Relaxed point defects in CoGaGe2 (Cmcm)

Each is one defect in a periodic cell, named by the atoms that it adds and removes. Nearby atoms may have rearranged, and its site needn't be the most stable one. Unless it was free, the lattice is the bulk crystal's, which may come from another functional.

Sb in place of one Co atom (Co15Ga16Ge32Sb, net moment 3 μB), relaxed in r2SCAN:
64
Lattice="7.3707 0 -7.6012 -7.3707 -8.4904 0 -14.7414 -16.9809 -15.2024" pbc="T T T"
Sb -14.737 -23.695 -20.903
Ga -12.558 -21.707 -20.901
Ge -11.047 -19.958 -19.337
Ge -16.777 -24.285 -19.156
Ge -9.192 -18.23 -18.648
Ge -14.739 -22.295 -18.384
Ga -7.367 -16.361 -17.182
Co -16.588 -23.023 -17.054
Ga -12.877 -20.596 -17.103
Co -11.052 -18.875 -17.102
Ga -11.052 -16.42 -17.1
Co -5.518 -14.533 -17.054
Ge -18.389 -22.395 -15.586
Ge -12.912 -18.229 -15.554
Ge -9.197 -18.193 -15.562
Ge -7.367 -14.013 -15.509
Ge -12.695 -15.795 -15.044
Ge -14.738 -20.082 -14.891
Ge -9.225 -15.772 -14.86
Ge -3.687 -11.468 -14.866
Co -16.591 -19.443 -13.301
Ga -14.739 -17.911 -13.3
Ga -11.06 -17.572 -13.301
Co -7.365 -15.164 -13.301
Co -11.004 -15.14 -13.301
Ga -9.199 -13.363 -13.301
Ga -5.533 -13.363 -13.301
Co -5.513 -10.952 -13.301
Ge -9.225 -15.772 -11.742
Ge -7.367 -11.592 -11.711
Ge -3.687 -11.468 -11.735
Ge -12.696 -15.794 -11.558
Ge -7.367 -14.013 -11.092
Ge -11.019 -13.905 -11.015
Ge -5.542 -9.738 -11.047
Ge -1.826 -9.703 -11.039
Co -9.218 -14.532 -9.547
Ga -9.229 -12.106 -9.496
Ga -5.506 -12.106 -9.498
Co -3.682 -10.384 -9.5
Co -7.367 -10.314 -9.508
Ga -3.683 -7.929 -9.501
Co 1.852 -6.043 -9.547
Ga 0.004 -7.87 -9.419
Ge 0.003 -5.314 -8.218
Ge -11.086 -13.906 -7.983
Ge -5.537 -9.703 -7.961
Ge 5.549 -1.249 -7.954
Ge -2.036 -7.305 -7.446
Ge -5.508 -7.282 -7.258
Ge 3.694 -2.977 -7.264
Ge -7.367 -11.506 -7.195
Co -9.23 -10.849 -5.7
Ga -7.366 -9.075 -5.699
Ga -3.671 -9.082 -5.699
Co -3.725 -6.649 -5.7
Ga -2.174 -4.723 -5.698
Co 1.866 -2.361 -5.699
Ge 0.004 -3.015 -4.204
Ge -5.508 -7.282 -4.142
Ge -3.715 -5.416 -3.415
Ge 1.834 -1.213 -3.438
Ga -1.859 -3.616 -1.903
Co 0.004 -1.824 -1.891

Sb in place of one Ga atom (Co16Ga15Ge32Sb, net moment 1.8 μB), relaxed in r2SCAN:
64
Lattice="7.3707 0 -7.6012 -7.3707 -8.4904 0 -14.7414 -16.9809 -15.2024" pbc="T T T"
Co -14.737 -23.666 -20.902
Ga -12.901 -21.855 -20.901
Ge -11.061 -19.995 -19.351
Ge -16.584 -24.263 -19.348
Ge -9.213 -18.203 -18.657
Ge -14.737 -22.488 -18.645
Co -16.581 -23.044 -17.102
Ga -12.892 -20.613 -17.09
Co -11.054 -18.808 -17.102
Ga -11.054 -16.364 -17.102
Ga -7.368 -16.371 -17.094
Co -5.523 -14.554 -17.103
Ge -18.445 -22.425 -15.557
Ge -9.203 -18.184 -15.582
Ge -7.366 -13.944 -15.56
Ge -12.891 -18.204 -15.545
Ge -12.891 -15.773 -14.855
Ge -9.245 -15.717 -14.88
Ge -3.672 -11.504 -14.851
Ge -14.737 -20.008 -14.842
Co -16.587 -19.401 -13.3
Ga -14.737 -17.6 -13.301
Ga -11.055 -17.591 -13.299
Co -11.076 -15.149 -13.301
Co -7.367 -15.076 -13.301
Ga -9.229 -13.333 -13.301
Ga -5.503 -13.333 -13.301
Co -5.517 -10.911 -13.301
Ge -7.367 -11.517 -11.759
Ge -12.89 -15.773 -11.748
Ge -9.244 -15.716 -11.721
Ge -3.672 -11.504 -11.75
Ge -5.521 -9.713 -11.056
Ge -11.075 -13.935 -11.044
Ge -7.366 -13.944 -11.041
Ge -1.827 -9.693 -11.022
Co -9.209 -14.553 -9.499
Ga -9.214 -12.122 -9.513
Ga -5.522 -12.122 -9.512
Co -7.368 -10.32 -9.518
Co -3.681 -10.318 -9.501
Ga -3.682 -7.874 -9.502
Ga 0.002 -7.881 -9.505
Co 1.847 -6.062 -9.498
Ge -11.029 -13.935 -7.957
Ge -5.532 -9.694 -7.978
Ge 0.004 -5.505 -7.955
Ge -1.843 -9.713 -7.944
Ge -7.366 -11.583 -7.302
Ge -1.843 -7.282 -7.254
Ge -5.489 -7.226 -7.279
Ge 3.681 -3.014 -7.25
Co -9.211 -10.939 -5.698
Sb -7.366 -9.115 -5.704
Ga -3.678 -9.098 -5.698
Co -3.656 -6.658 -5.7
Ga -1.831 -4.874 -5.699
Co 1.851 -2.449 -5.698
Ge -5.489 -7.225 -4.121
Ge 0.005 -3.095 -4.096
Ge -3.659 -5.445 -3.442
Ge 1.834 -1.202 -3.424
Ga -1.842 -3.632 -1.887
Co 0.003 -1.83 -1.878

Sb in place of one Ge atom (Co16Ga16Ge31Sb, net moment 1.3 μB), relaxed in r2SCAN:
64
Lattice="7.3707 0 -7.6012 -7.3707 -8.4904 0 -14.7414 -16.9809 -15.2024" pbc="T T T"
Co -14.739 -23.689 -20.925
Ga -12.825 -21.823 -20.949
Ge -16.637 -24.33 -19.391
Ge -11.055 -20.014 -19.347
Sb -14.737 -22.379 -18.689
Ge -9.21 -18.234 -18.644
Co -16.611 -23.048 -17.076
Ga -12.849 -20.586 -17.057
Co -11.046 -18.801 -17.09
Ga -11.048 -16.365 -17.093
Ga -7.366 -16.395 -17.079
Co -5.491 -14.559 -17.076
Ge -18.431 -22.436 -15.551
Ge -12.899 -18.187 -15.54
Ge -9.205 -18.201 -15.55
Ge -7.366 -13.969 -15.51
Ge -14.736 -20.014 -14.862
Ge -12.893 -15.762 -14.861
Ge -9.216 -15.765 -14.85
Ge -3.689 -11.508 -14.853
Co -16.577 -19.414 -13.302
Ga -14.738 -17.618 -13.302
Ga -11.039 -17.6 -13.306
Co -11.044 -15.161 -13.311
Co -7.368 -15.155 -13.29
Ga -9.209 -13.351 -13.298
Ga -5.525 -13.35 -13.297
Co -5.526 -10.922 -13.301
Ge -12.839 -15.84 -11.788
Ge -7.366 -11.529 -11.757
Ge -9.205 -15.753 -11.748
Ge -3.677 -11.523 -11.747
Ge -11.05 -13.962 -11.053
Ge -7.366 -13.951 -11.043
Ge -5.524 -9.744 -11.043
Ge -1.872 -9.679 -11.027
Co -9.207 -14.554 -9.5
Ga -9.203 -12.129 -9.494
Ga -5.529 -12.129 -9.493
Co -7.367 -10.325 -9.499
Co -3.688 -10.311 -9.489
Ga -3.687 -7.875 -9.491
Ga 0.004 -7.866 -9.502
Co 1.844 -6.065 -9.5
Ge -11.044 -13.945 -7.949
Ge -5.528 -9.71 -7.947
Ge -1.835 -9.698 -7.938
Ge 0.004 -5.467 -7.943
Ge -1.841 -7.272 -7.259
Ge 3.697 -3.018 -7.252
Ge -7.366 -11.527 -7.24
Ge -5.519 -7.273 -7.249
Co -9.227 -10.893 -5.709
Ga -7.367 -9.07 -5.745
Ga -3.695 -9.109 -5.705
Co -3.691 -6.67 -5.709
Ga -1.91 -4.844 -5.746
Co 1.866 -2.4 -5.709
Ge 0.004 -2.842 -4.183
Ge -5.53 -7.264 -4.148
Ge -3.685 -5.471 -3.45
Ge 1.88 -1.19 -3.427
Ga -1.883 -3.603 -1.855
Co 0.004 -1.802 -1.892

P in place of one Co atom (Co15Ga16Ge32P), relaxed in r2SCAN:
64
Lattice="7.3707 0 -7.6012 -7.3707 -8.4904 0 -14.7414 -16.9809 -15.2024" pbc="T T T"
P -14.741 -24.274 -20.903
Ga -12.779 -21.737 -20.903
Ge -16.644 -24.226 -19.288
Ge -11.061 -19.996 -19.342
Ge -9.225 -18.201 -18.659
Ge -14.741 -22.298 -18.62
Ga -7.371 -16.343 -17.193
Co -16.577 -23.021 -17.115
Ga -12.896 -20.594 -17.118
Co -11.056 -18.838 -17.103
Ga -11.056 -16.378 -17.103
Co -5.535 -14.53 -17.115
Ge -18.392 -22.415 -15.59
Ge -9.218 -18.169 -15.572
Ge -7.371 -14.027 -15.572
Ge -12.887 -18.201 -15.546
Ge -14.741 -20.093 -14.931
Ge -12.839 -15.736 -14.918
Ge -3.68 -11.506 -14.863
Ge -9.238 -15.755 -14.844
Co -16.61 -19.493 -13.302
Ga -14.741 -18.05 -13.302
Ga -11.094 -17.569 -13.302
Co -7.371 -15.164 -13.302
Co -11.077 -15.133 -13.302
Ga -9.208 -13.383 -13.302
Ga -5.533 -13.383 -13.302
Co -5.502 -11.003 -13.302
Ge -9.238 -15.755 -11.76
Ge -12.839 -15.736 -11.686
Ge -7.371 -11.602 -11.674
Ge -3.68 -11.506 -11.741
Ge -5.516 -9.711 -11.058
Ge -7.371 -14.027 -11.032
Ge -11.021 -13.925 -11.014
Ge -1.847 -9.678 -11.032
Co -9.206 -14.53 -9.489
Ga -9.216 -12.104 -9.486
Ga -5.525 -12.104 -9.486
Co -7.371 -10.271 -9.536
Co -3.685 -10.347 -9.501
Ga -3.685 -7.887 -9.501
Co 1.836 -6.04 -9.489
Ga 0 -7.853 -9.411
Ge -11.091 -13.925 -7.989
Ge -5.524 -9.678 -7.971
Ge 0 -5.317 -7.984
Ge -1.855 -9.711 -7.945
Ge -1.903 -7.245 -7.317
Ge 3.68 -3.015 -7.262
Ge -7.371 -11.423 -7.213
Ge -5.503 -7.265 -7.243
Co -9.251 -10.825 -5.701
Ga -7.371 -9.061 -5.701
Ga -3.647 -9.079 -5.701
Co -3.664 -6.642 -5.701
Ga -1.963 -4.756 -5.701
Co 1.88 -2.334 -5.701
Ge -5.503 -7.265 -4.159
Ge 0 -2.933 -4.189
Ge -3.72 -5.434 -3.413
Ge 1.847 -1.188 -3.431
Ga -1.846 -3.613 -1.916
Co 0 -1.78 -1.866

P in place of one Ga atom (Co16Ga15Ge32P), relaxed in r2SCAN:
64
Lattice="7.3707 0 -7.6012 -7.3707 -8.4904 0 -14.7414 -16.9809 -15.2024" pbc="T T T"
Co -14.738 -23.653 -20.903
Ga -12.916 -21.817 -20.903
Ge -11.088 -19.972 -19.355
Ge -16.578 -24.253 -19.349
Ge -9.216 -18.199 -18.652
Ge -14.737 -22.461 -18.637
Co -16.582 -23.044 -17.095
Ga -12.874 -20.609 -17.086
Co -11.052 -18.803 -17.102
Ga -11.053 -16.364 -17.104
Ga -7.367 -16.367 -17.094
Co -5.522 -14.553 -17.094
Ge -12.886 -18.199 -15.552
Ge -18.439 -22.435 -15.548
Ge -9.176 -18.172 -15.547
Ge -7.367 -13.975 -15.54
Ge -12.898 -15.763 -14.855
Ge -9.224 -15.756 -14.85
Ge -14.737 -20.023 -14.84
Ge -3.647 -11.485 -14.847
Co -16.595 -19.41 -13.301
Ga -14.737 -17.601 -13.301
Ga -11.046 -17.579 -13.3
Co -7.367 -15.305 -13.303
Co -11.078 -15.136 -13.301
Ga -9.236 -13.353 -13.302
Ga -5.498 -13.353 -13.302
Co -5.509 -10.919 -13.301
Ge -9.225 -15.751 -11.751
Ge -7.367 -11.534 -11.763
Ge -3.645 -11.481 -11.754
Ge -12.897 -15.763 -11.748
Ge -7.367 -13.977 -11.062
Ge -11.07 -13.942 -11.053
Ge -5.517 -9.709 -11.05
Ge -1.794 -9.678 -11.06
Co -9.211 -14.551 -9.506
Ga -9.229 -12.118 -9.517
Ga -5.505 -12.118 -9.517
Co -7.367 -10.316 -9.513
Co -3.681 -10.313 -9.5
Ga -3.681 -7.873 -9.502
Ga 0.004 -7.875 -9.5
Co 1.848 -6.061 -9.506
Ge -1.847 -9.709 -7.95
Ge 0.004 -5.472 -7.963
Ge -11.036 -13.945 -7.947
Ge -5.558 -9.681 -7.946
Ge -7.367 -11.535 -7.297
Ge -1.835 -7.272 -7.254
Ge -5.51 -7.266 -7.249
Ge 3.655 -2.995 -7.246
Co -9.117 -10.855 -5.7
P -7.367 -9.242 -5.678
Ga -3.687 -9.089 -5.699
Co -3.656 -6.646 -5.7
Ga -1.818 -4.836 -5.7
Co 1.754 -2.365 -5.7
Ge -5.508 -7.261 -4.151
Ge 0.004 -3.057 -4.101
Ge -3.664 -5.451 -3.452
Ge 1.802 -1.188 -3.459
Ga -1.859 -3.628 -1.883
Co 0.004 -1.827 -1.884

P in place of one Ge atom (Co16Ga16Ge31P, net moment 1.6 μB), relaxed in r2SCAN:
64
Lattice="7.3707 0 -7.6012 -7.3707 -8.4904 0 -14.7414 -16.9809 -15.2024" pbc="T T T"
Ga -12.866 -21.837 -20.902
Co -14.735 -23.606 -20.791
Ge -16.598 -24.27 -19.341
Ge -11.049 -19.996 -19.345
P -14.737 -22.508 -18.706
Ge -9.207 -18.208 -18.645
Co -16.493 -23.015 -17.177
Co -5.61 -14.524 -17.177
Ga -12.908 -20.592 -17.105
Co -11.06 -18.79 -17.094
Ga -11.064 -16.359 -17.103
Ga -7.368 -16.382 -17.095
Ge -18.394 -22.452 -15.578
Ge -12.906 -18.189 -15.543
Ge -9.214 -18.199 -15.548
Ge -7.366 -13.93 -15.543
Ge -9.199 -15.76 -14.863
Ge -3.692 -11.52 -14.854
Ge -14.736 -19.993 -14.842
Ge -12.906 -15.746 -14.838
Co -16.578 -19.397 -13.296
Ga -14.737 -17.573 -13.284
Ga -11.051 -17.599 -13.307
Co -11.054 -15.159 -13.308
Co -7.368 -15.161 -13.305
Ga -9.212 -13.345 -13.304
Ga -5.52 -13.344 -13.304
Co -5.525 -10.906 -13.296
Ge -9.213 -15.755 -11.753
Ge -7.367 -11.524 -11.753
Ge -12.874 -15.782 -11.738
Ge -3.683 -11.505 -11.744
Ge -11.062 -13.941 -11.051
Ge -1.831 -9.707 -11.061
Ge -7.366 -13.954 -11.045
Ge -5.527 -9.719 -11.042
Co -9.216 -14.552 -9.498
Ga -9.208 -12.119 -9.496
Ga -5.524 -12.119 -9.494
Co -7.367 -10.319 -9.495
Co -3.675 -10.301 -9.492
Ga -3.671 -7.869 -9.5
Ga 0.004 -7.876 -9.496
Co 1.855 -6.062 -9.497
Ge -11.08 -13.961 -7.979
Ge -5.521 -9.709 -7.946
Ge -1.827 -9.699 -7.941
Ge 0.004 -5.455 -7.937
Ge -5.535 -7.269 -7.262
Ge 3.699 -3.03 -7.252
Ge -7.366 -11.513 -7.243
Ge -1.827 -7.256 -7.236
Co -9.202 -10.928 -5.689
Ga -7.367 -9.116 -5.673
Ga -3.683 -9.107 -5.706
Co -3.681 -6.668 -5.707
Ga -1.871 -4.856 -5.704
Co 1.84 -2.437 -5.689
Ge -5.521 -7.265 -4.152
Ge 0.003 -3.106 -4.131
Ge 1.839 -1.216 -3.461
Ge -3.672 -5.45 -3.448
Ga -1.828 -3.611 -1.902
Co 0.004 -1.827 -1.917

Al in place of one Co atom (AlCo15Ga16Ge32), relaxed in r2SCAN:
64
Lattice="7.3707 0 -7.6012 -7.3707 -8.4904 0 -14.7414 -16.9809 -15.2024" pbc="T T T"
Al -14.738 -23.69 -20.902
Ga -12.708 -21.748 -20.901
Ge -16.661 -24.26 -19.252
Ge -11.049 -19.99 -19.343
Ge -14.735 -22.385 -18.578
Ge -9.212 -18.213 -18.649
Co -16.582 -23.035 -17.071
Ga -12.896 -20.607 -17.112
Co -11.051 -18.858 -17.102
Ga -11.052 -16.403 -17.1
Ga -7.37 -16.36 -17.143
Co -5.525 -14.543 -17.07
Ge -18.411 -22.429 -15.572
Ge -12.889 -18.215 -15.556
Ge -9.207 -18.193 -15.56
Ge -7.368 -13.976 -15.537
Ge -12.815 -15.771 -14.951
Ge -14.737 -20.037 -14.871
Ge -9.22 -15.767 -14.852
Ge -3.683 -11.502 -14.858
Co -16.582 -19.443 -13.302
Ga -14.734 -17.764 -13.301
Ga -11.069 -17.577 -13.301
Co -7.368 -15.163 -13.301
Co -11.022 -15.144 -13.301
Ga -9.203 -13.36 -13.301
Ga -5.527 -13.359 -13.3
Co -5.521 -10.951 -13.302
Ge -12.815 -15.771 -11.65
Ge -9.22 -15.767 -11.75
Ge -7.366 -11.546 -11.73
Ge -3.683 -11.501 -11.743
Ge -7.368 -13.975 -11.064
Ge -11.041 -13.939 -11.03
Ge -5.518 -9.724 -11.045
Ge -1.836 -9.702 -11.041
Co -9.212 -14.545 -9.53
Ga -9.207 -12.119 -9.49
Ga -5.526 -12.116 -9.489
Co -3.68 -10.368 -9.499
Co -7.366 -10.296 -9.517
Ga -3.683 -7.912 -9.502
Ga 0 -7.869 -9.459
Co 1.846 -6.052 -9.531
Ge -11.066 -13.94 -7.973
Ge -5.526 -9.699 -7.96
Ge -1.842 -9.724 -7.951
Ge 0.005 -5.405 -8.024
Ge -5.515 -7.274 -7.251
Ge -1.92 -7.279 -7.349
Ge 3.691 -3.01 -7.258
Ge -7.366 -11.49 -7.222
Co -9.235 -10.858 -5.699
Ga -7.367 -9.083 -5.7
Ga -3.666 -9.087 -5.699
Co -3.714 -6.653 -5.7
Ga -2.026 -4.771 -5.699
Co 1.874 -2.362 -5.699
Ge 0.004 -2.999 -4.177
Ge -5.516 -7.274 -4.148
Ge -3.695 -5.449 -3.426
Ge 1.845 -1.209 -3.438
Ga -1.837 -3.628 -1.909
Co 0.004 -1.805 -1.881

Al in place of one Ga atom (AlCo16Ga15Ge32), relaxed in r2SCAN:
64
Lattice="7.3707 0 -7.6012 -7.3707 -8.4904 0 -14.7414 -16.9809 -15.2024" pbc="T T T"
Co -14.741 -23.654 -20.903
Ga -12.896 -21.845 -20.903
Ge -16.584 -24.253 -19.352
Ge -11.055 -20.009 -19.351
Ge -14.741 -22.441 -18.657
Ge -9.213 -18.198 -18.652
Co -16.584 -23.043 -17.1
Ga -12.9 -20.609 -17.104
Co -11.056 -18.794 -17.103
Ga -11.056 -16.362 -17.103
Ga -7.371 -16.361 -17.107
Co -5.528 -14.553 -17.1
Ge -18.423 -22.446 -15.55
Ge -12.899 -18.198 -15.553
Ge -9.209 -18.197 -15.544
Ge -7.371 -13.951 -15.549
Ge -14.741 -20.006 -14.853
Ge -12.899 -15.763 -14.854
Ge -3.686 -11.519 -14.855
Ge -9.202 -15.772 -14.842
Co -16.584 -19.406 -13.302
Ga -14.741 -17.597 -13.302
Ga -11.063 -17.6 -13.302
Co -11.052 -15.168 -13.302
Co -7.371 -15.162 -13.302
Ga -9.215 -13.35 -13.302
Ga -5.527 -13.35 -13.302
Co -5.528 -10.915 -13.302
Ge -12.899 -15.763 -11.75
Ge -9.202 -15.772 -11.763
Ge -7.371 -11.516 -11.751
Ge -3.686 -11.519 -11.749
Ge -11.053 -13.955 -11.054
Ge -7.371 -13.951 -11.055
Ge -5.528 -9.707 -11.051
Ge -1.838 -9.706 -11.06
Co -9.213 -14.553 -9.504
Ga -9.212 -12.118 -9.5
Ga -5.53 -12.118 -9.5
Co -7.371 -10.307 -9.501
Co -3.685 -10.304 -9.501
Ga -3.685 -7.872 -9.501
Ga 0 -7.871 -9.497
Co 1.842 -6.062 -9.504
Ge -1.843 -9.707 -7.952
Ge -11.059 -13.955 -7.949
Ge -5.533 -9.706 -7.943
Ge 0 -5.461 -7.947
Ge -1.843 -7.272 -7.252
Ge 3.686 -3.028 -7.254
Ge -7.371 -11.511 -7.243
Ge -5.54 -7.281 -7.24
Co -9.217 -10.917 -5.701
Al -7.371 -9.124 -5.701
Ga -3.679 -9.109 -5.701
Co -3.689 -6.677 -5.701
Ga -1.845 -4.864 -5.701
Co 1.846 -2.426 -5.701
Ge -5.54 -7.281 -4.161
Ge 0 -3.02 -4.158
Ge -3.689 -5.465 -3.453
Ge 1.838 -1.216 -3.459
Ga -1.841 -3.628 -1.902
Co 0 -1.816 -1.901

Al in place of one Ge atom (AlCo16Ga16Ge31), relaxed in r2SCAN:
64
Lattice="7.3707 0 -7.6012 -7.3707 -8.4904 0 -14.7414 -16.9809 -15.2024" pbc="T T T"
Co -14.741 -23.656 -20.914
Ga -12.946 -21.841 -20.863
Ge -11.055 -20.009 -19.364
Ge -16.564 -24.219 -19.334
Ge -9.219 -18.182 -18.66
Al -14.741 -22.466 -18.58
Co -16.636 -23.062 -17.082
Ga -12.917 -20.633 -17.14
Co -11.065 -18.803 -17.113
Ga -11.072 -16.369 -17.103
Ga -7.371 -16.351 -17.126
Co -5.477 -14.572 -17.082
Ge -12.894 -18.2 -15.554
Ge -9.216 -18.193 -15.559
Ge -7.371 -13.959 -15.603
Ge -18.441 -22.438 -15.528
Ge -14.741 -20.018 -14.869
Ge -9.219 -15.761 -14.853
Ge -3.681 -11.518 -14.855
Ge -12.892 -15.762 -14.844
Co -16.58 -19.412 -13.31
Ga -14.741 -17.6 -13.308
Ga -11.056 -17.594 -13.298
Co -11.053 -15.167 -13.287
Co -7.371 -15.164 -13.31
Ga -9.206 -13.356 -13.31
Ga -5.535 -13.356 -13.31
Co -5.532 -10.922 -13.31
Ge -3.687 -11.519 -11.763
Ge -9.206 -15.772 -11.75
Ge -12.919 -15.729 -11.733
Ge -7.371 -11.508 -11.75
Ge -11.044 -13.953 -11.057
Ge -7.371 -13.948 -11.06
Ge -5.523 -9.691 -11.059
Ge -1.823 -9.721 -11.058
Co -9.205 -14.545 -9.502
Ga -9.218 -12.11 -9.504
Ga -5.524 -12.11 -9.504
Co -7.371 -10.297 -9.503
Co -3.676 -10.313 -9.512
Ga -3.669 -7.879 -9.502
Ga 0 -7.865 -9.496
Co 1.834 -6.055 -9.502
Ge -5.525 -9.702 -7.958
Ge -1.847 -9.709 -7.953
Ge 0 -5.462 -7.954
Ge -11.041 -13.947 -7.927
Ge -7.371 -11.514 -7.255
Ge -5.523 -7.271 -7.252
Ge 3.681 -3.027 -7.254
Ge -1.85 -7.272 -7.242
Co -9.216 -10.911 -5.712
Ga -7.371 -9.115 -5.706
Ga -3.685 -9.103 -5.697
Co -3.688 -6.677 -5.685
Ga -1.795 -4.86 -5.66
Co 1.845 -2.421 -5.712
Ge -5.535 -7.281 -4.149
Ge 0 -3.072 -4.149
Ge -3.697 -5.463 -3.456
Ge 1.823 -1.23 -3.457
Ga -1.825 -3.652 -1.937
Co 0 -1.796 -1.877

Bi in place of one Co atom (BiCo15Ga16Ge32), relaxed in r2SCAN:
64
Lattice="7.3707 0 -7.6012 -7.3707 -8.4904 0 -14.7414 -16.9809 -15.2024" pbc="T T T"
Bi -14.741 -23.658 -20.903
Ga -12.499 -21.688 -20.903
Ge -11.053 -19.952 -19.33
Ge -16.828 -24.303 -19.115
Ge -9.192 -18.243 -18.651
Ge -14.741 -22.276 -18.346
Ga -7.371 -16.352 -17.205
Ga -12.887 -20.597 -17.103
Co -11.056 -18.897 -17.103
Ga -11.056 -16.436 -17.103
Co -16.583 -23.017 -17.028
Co -5.529 -14.527 -17.028
Ge -18.396 -22.39 -15.599
Ge -12.92 -18.243 -15.554
Ge -9.196 -18.192 -15.568
Ge -7.371 -14.021 -15.493
Ge -12.655 -15.813 -15.09
Ge -14.741 -20.097 -14.891
Ge -9.235 -15.775 -14.862
Ge -3.688 -11.462 -14.876
Co -16.603 -19.455 -13.302
Ga -14.741 -17.944 -13.302
Ga -11.065 -17.576 -13.302
Co -7.371 -15.167 -13.302
Co -11.007 -15.147 -13.302
Ga -9.21 -13.372 -13.302
Ga -5.531 -13.372 -13.302
Co -5.509 -10.965 -13.302
Ge -9.235 -15.775 -11.742
Ge -7.371 -11.606 -11.714
Ge -3.688 -11.462 -11.729
Ge -12.655 -15.813 -11.514
Ge -7.371 -14.021 -11.111
Ge -5.549 -9.753 -11.05
Ge -11.026 -13.9 -11.006
Ge -1.826 -9.701 -11.036
Co -9.213 -14.527 -9.576
Co 1.842 -6.036 -9.576
Ga -9.225 -12.106 -9.502
Ga -5.517 -12.106 -9.502
Co -3.685 -10.406 -9.501
Co -7.371 -10.307 -9.514
Ga -3.685 -7.946 -9.501
Ga 0 -7.862 -9.399
Ge 0 -5.295 -8.259
Ge -11.086 -13.9 -7.997
Ge -5.545 -9.701 -7.967
Ge 5.549 -1.263 -7.953
Ge -2.086 -7.322 -7.489
Ge -5.506 -7.285 -7.261
Ge 3.688 -2.971 -7.274
Ge -7.371 -11.507 -7.19
Co -9.235 -10.849 -5.701
Ga -7.371 -9.072 -5.701
Ga -3.676 -9.086 -5.701
Co -3.734 -6.657 -5.701
Ga -2.242 -4.707 -5.701
Co 1.865 -2.359 -5.701
Ge 0 -3.017 -4.212
Ge -5.506 -7.285 -4.141
Ge -3.716 -5.409 -3.404
Ge 1.826 -1.211 -3.435
Ga -1.854 -3.616 -1.9
Co 0 -1.817 -1.888

Bi in place of one Ga atom (BiCo16Ga15Ge32), relaxed in r2SCAN:
64
Lattice="7.3707 0 -7.6012 -7.3707 -8.4904 0 -14.7414 -16.9809 -15.2024" pbc="T T T"
Co -14.738 -23.675 -20.902
Ga -12.894 -21.876 -20.902
Ge -16.587 -24.267 -19.348
Ge -11.046 -20.008 -19.347
Ge -14.737 -22.495 -18.652
Ge -9.211 -18.204 -18.656
Co -16.579 -23.044 -17.108
Ga -12.902 -20.615 -17.096
Co -11.052 -18.812 -17.101
Ga -11.052 -16.369 -17.101
Ga -7.367 -16.371 -17.086
Co -5.525 -14.554 -17.108
Ge -18.446 -22.425 -15.563
Ge -9.215 -18.196 -15.587
Ge -7.367 -13.928 -15.566
Ge -12.893 -18.204 -15.546
Ge -12.888 -15.776 -14.854
Ge -9.249 -15.698 -14.89
Ge -3.688 -11.518 -14.855
Ge -14.737 -19.996 -14.843
Co -16.588 -19.39 -13.301
Ga -14.738 -17.597 -13.301
Ga -11.053 -17.595 -13.3
Co -11.077 -15.156 -13.301
Co -7.367 -14.958 -13.301
Ga -9.237 -13.313 -13.301
Ga -5.497 -13.313 -13.301
Co -5.516 -10.9 -13.301
Ge -7.367 -11.505 -11.759
Ge -12.888 -15.777 -11.747
Ge -9.249 -15.697 -11.712
Ge -3.688 -11.518 -11.746
Ge -5.522 -9.714 -11.055
Ge -11.075 -13.935 -11.038
Ge -7.367 -13.928 -11.035
Ge -1.844 -9.705 -11.015
Co -9.208 -14.554 -9.493
Ga -9.202 -12.125 -9.505
Ga -5.532 -12.125 -9.506
Co -7.367 -10.318 -9.516
Co -3.681 -10.322 -9.501
Ga -3.682 -7.879 -9.5
Ga 0.004 -7.88 -9.514
Co 1.846 -6.064 -9.493
Ge -11.029 -13.935 -7.962
Ge -5.518 -9.706 -7.986
Ge -1.84 -9.714 -7.945
Ge 0.004 -5.514 -7.949
Ge -12.856 -15.698 -7.289
Ge -7.367 -11.597 -7.292
Ge -1.846 -7.286 -7.253
Ge 3.696 -3.027 -7.254
Co -9.259 -10.987 -5.699
Bi -7.367 -9.071 -5.699
Ga -3.681 -9.105 -5.699
Co -3.657 -6.666 -5.699
Ga -1.84 -4.895 -5.7
Co 1.896 -2.496 -5.699
Ge -5.485 -7.207 -4.11
Ge 0.004 -3.107 -4.107
Ge -3.659 -5.445 -3.437
Ge 1.852 -1.215 -3.414
Ga -1.832 -3.634 -1.894
Co 0.004 -1.827 -1.884
